Relaxed surfaces of MnPd4 (I4/m)

Miller indices refer to the conventional cell with roughly a = 6.2 Å, c = 4.0 Å. A slab's termination, or an adsorbate's site, needn't be the most stable one. Unless it was free, the lattice is the bulk crystal's, which may come from another functional.

A (121) slab (10 Mn and 40 Pd atoms), relaxed in r2SCAN:
50
Lattice="7.3041 0 0 3.0704 9.045 0 0 0 23.3145" pbc="T T F"
Mn 1.529 0.331 7.212
Pd 6.233 1.239 7.158
Pd 3.591 2.134 7.157
Pd 8.296 3.038 7.155
Pd 5.69 3.942 7.173
Mn 3.064 4.853 7.212
Pd 7.769 5.761 7.158
Pd 5.126 6.656 7.157
Pd 9.831 7.561 7.155
Pd 7.225 8.465 7.173
Pd 7.248 0.049 9.398
Pd 4.652 0.944 9.425
Pd 2.03 1.851 9.414
Mn 6.72 2.756 9.372
Pd 4.111 3.667 9.408
Pd 8.783 4.571 9.398
Pd 6.187 5.466 9.425
Pd 3.565 6.373 9.414
Mn 8.255 7.278 9.372
Pd 5.646 8.19 9.408
Pd 7.764 1.587 11.644
Pd 9.3 6.109 11.644
Mn 3.07 0.667 11.657
Pd 5.138 2.467 11.651
Pd 2.538 3.39 11.663
Pd 7.216 4.27 11.67
Mn 4.606 5.19 11.657
Pd 6.673 6.99 11.651
Pd 4.074 7.912 11.663
Pd 8.751 8.793 11.67
Pd 1.489 0.391 13.889
Pd 6.197 1.286 13.917
Pd 3.565 2.19 13.907
Mn 8.261 3.101 13.942
Pd 5.646 4.006 13.901
Pd 3.024 4.913 13.889
Pd 7.732 5.808 13.917
Pd 5.1 6.712 13.907
Mn 9.796 7.624 13.942
Pd 7.181 8.529 13.901
Mn 4.612 1.004 16.102
Pd 1.986 1.915 16.141
Mn 6.147 5.526 16.102
Pd 3.521 6.437 16.141
Pd 7.211 0.096 16.157
Pd 6.684 2.819 16.159
Pd 4.085 3.723 16.157
Pd 8.747 4.618 16.157
Pd 8.219 7.341 16.159
Pd 5.62 8.246 16.157

A (001) slab (6 Mn and 24 Pd atoms), relaxed in r2SCAN:
30
Lattice="6.1554 0 0 0 6.1554 0 0 0 24.1104" pbc="T T F"
Mn 0 0 7.242
Pd 2.436 1.229 7.171
Pd 4.926 2.436 7.171
Pd 1.229 3.719 7.171
Pd 3.719 4.926 7.171
Pd 4.31 0.619 9.113
Pd 0.619 1.845 9.113
Mn 3.078 3.078 9.064
Pd 5.537 4.31 9.113
Pd 1.845 5.537 9.113
Mn 0 0 11.06
Pd 2.451 1.241 11.076
Pd 4.915 2.451 11.076
Pd 1.241 3.704 11.076
Pd 3.704 4.915 11.076
Pd 4.318 0.626 13.034
Pd 0.626 1.837 13.034
Pd 5.529 4.318 13.034
Pd 1.837 5.529 13.034
Mn 3.078 3.078 13.05
Mn 0 0 15.046
Pd 2.459 1.233 14.998
Pd 4.923 2.459 14.998
Pd 1.233 3.696 14.998
Pd 3.696 4.923 14.998
Pd 4.307 0.641 16.94
Pd 0.641 1.849 16.94
Mn 3.078 3.078 16.868
Pd 5.514 4.307 16.94
Pd 1.849 5.514 16.94

A (231) slab (14 Mn and 56 Pd atoms), relaxed in r2SCAN with the first 26 atoms held:
70
Lattice="9.5519 0 0 -0.7291 9.9602 0 0 0 24.9369" pbc="T T F"
Pd 2.397 5.147 10.577
Pd 7.173 5.147 10.577
Pd 0.025 6.496 10.901
Pd 4.801 6.496 10.901
Pd 2.403 7.849 11.209
Pd 7.179 7.849 11.209
Pd 0.031 9.198 11.533
Pd 4.807 9.198 11.533
Mn 3.157 0.581 11.838
Mn 7.933 0.581 11.838
Pd 0.779 1.923 12.143
Pd 5.554 1.923 12.143
Pd 3.182 3.273 12.467
Pd 7.958 3.273 12.467
Pd 0.785 4.626 12.775
Pd 5.561 4.626 12.775
Pd 3.188 5.975 13.099
Pd 7.964 5.975 13.099
Mn 0.809 7.318 13.404
Mn 5.585 7.318 13.404
Pd 3.207 8.66 13.709
Pd 7.983 8.66 13.709
Pd 1.563 0.049 14.033
Pd 6.339 0.049 14.033
Pd 3.942 1.403 14.341
Pd 8.718 1.403 14.341
Mn 3.97 0.404 7.359
Mn 8.746 0.404 7.359
Pd 1.59 1.646 7.502
Pd 6.365 1.646 7.502
Pd 3.984 3.02 7.804
Pd 8.76 3.02 7.804
Pd 1.599 4.36 8.098
Pd 6.375 4.36 8.098
Pd 4.004 5.686 8.395
Pd 8.78 5.686 8.395
Mn 1.607 6.997 8.736
Mn 6.383 6.997 8.736
Pd 3.984 8.347 8.951
Pd 8.76 8.347 8.951
Pd 1.596 9.65 9.265
Pd 6.372 9.65 9.265
Pd -0.017 1.086 9.687
Pd 4.759 1.086 9.687
Pd 2.394 2.438 9.987
Pd 7.17 2.438 9.987
Mn 0.01 3.81 10.249
Mn 4.786 3.81 10.249
Pd 1.559 2.753 14.655
Pd 6.335 2.753 14.655
Mn 3.954 4.095 14.977
Mn 8.729 4.095 14.977
Pd 1.586 5.457 15.216
Pd 6.362 5.457 15.216
Pd 4.016 6.854 15.629
Pd 8.792 6.854 15.629
Pd 1.598 8.171 15.943
Pd 6.373 8.171 15.943
Pd 3.984 9.521 16.235
Pd 8.76 9.521 16.235
Mn 2.34 0.886 16.488
Mn 7.116 0.886 16.488
Pd -0.044 2.211 16.841
Pd 4.731 2.211 16.841
Pd 2.361 3.513 17.128
Pd 7.137 3.513 17.128
Pd -0.047 4.88 17.358
Pd 4.729 4.88 17.358
Pd 2.332 6.169 17.654
Pd 7.108 6.169 17.654

A (310) slab (12 Mn and 48 Pd atoms), relaxed in r2SCAN:
60
Lattice="3.9322 0 0 0 19.465 0 0 0 24.0308" pbc="T T F"
Pd 1.966 1.988 7.213
Pd 0 3.894 7.184
Pd 1.966 5.822 7.173
Mn 0 7.791 7.245
Pd 1.966 9.695 7.161
Pd 0 11.721 7.213
Pd 1.966 13.626 7.184
Pd 0 15.555 7.173
Mn 1.966 17.524 7.245
Pd 0 19.428 7.161
Pd 0 1.944 9.118
Mn 1.966 3.898 9.075
Pd 0 5.828 9.085
Pd 1.966 7.78 9.086
Pd 0 9.724 9.102
Pd 1.966 11.676 9.118
Mn 0 13.63 9.075
Pd 1.966 15.561 9.085
Pd 0 17.512 9.086
Pd 1.966 19.457 9.102
Pd 1.966 1.951 11.024
Pd 1.966 5.826 11.049
Mn 1.966 9.727 11.033
Pd 0 11.684 11.024
Pd 0 15.558 11.049
Mn 0 19.459 11.033
Pd 0 3.912 11.056
Pd 0 7.782 11.055
Pd 1.966 13.644 11.056
Pd 1.966 17.514 11.055
Pd 1.966 0.014 12.981
Pd 0 1.928 12.975
Pd 1.966 3.888 13.006
Mn 0 5.845 12.998
Pd 1.966 7.79 12.976
Pd 0 9.746 12.981
Pd 1.966 11.66 12.975
Pd 0 13.621 13.006
Mn 1.966 15.578 12.998
Pd 0 17.523 12.976
Pd 0 0.011 14.945
Pd 0 3.896 14.913
Pd 1.966 5.848 14.929
Pd 0 7.792 14.945
Pd 1.966 9.744 14.945
Pd 1.966 13.628 14.913
Pd 0 15.58 14.929
Pd 1.966 17.525 14.945
Mn 1.966 1.942 14.956
Mn 0 11.674 14.956
Pd 0 1.946 16.847
Pd 1.966 3.851 16.818
Mn 1.966 7.781 16.786
Pd 1.966 11.678 16.847
Pd 0 13.584 16.818
Mn 0 17.513 16.786
Pd 1.966 0.017 16.858
Pd 0 5.877 16.87
Pd 0 9.75 16.858
Pd 1.966 15.609 16.87
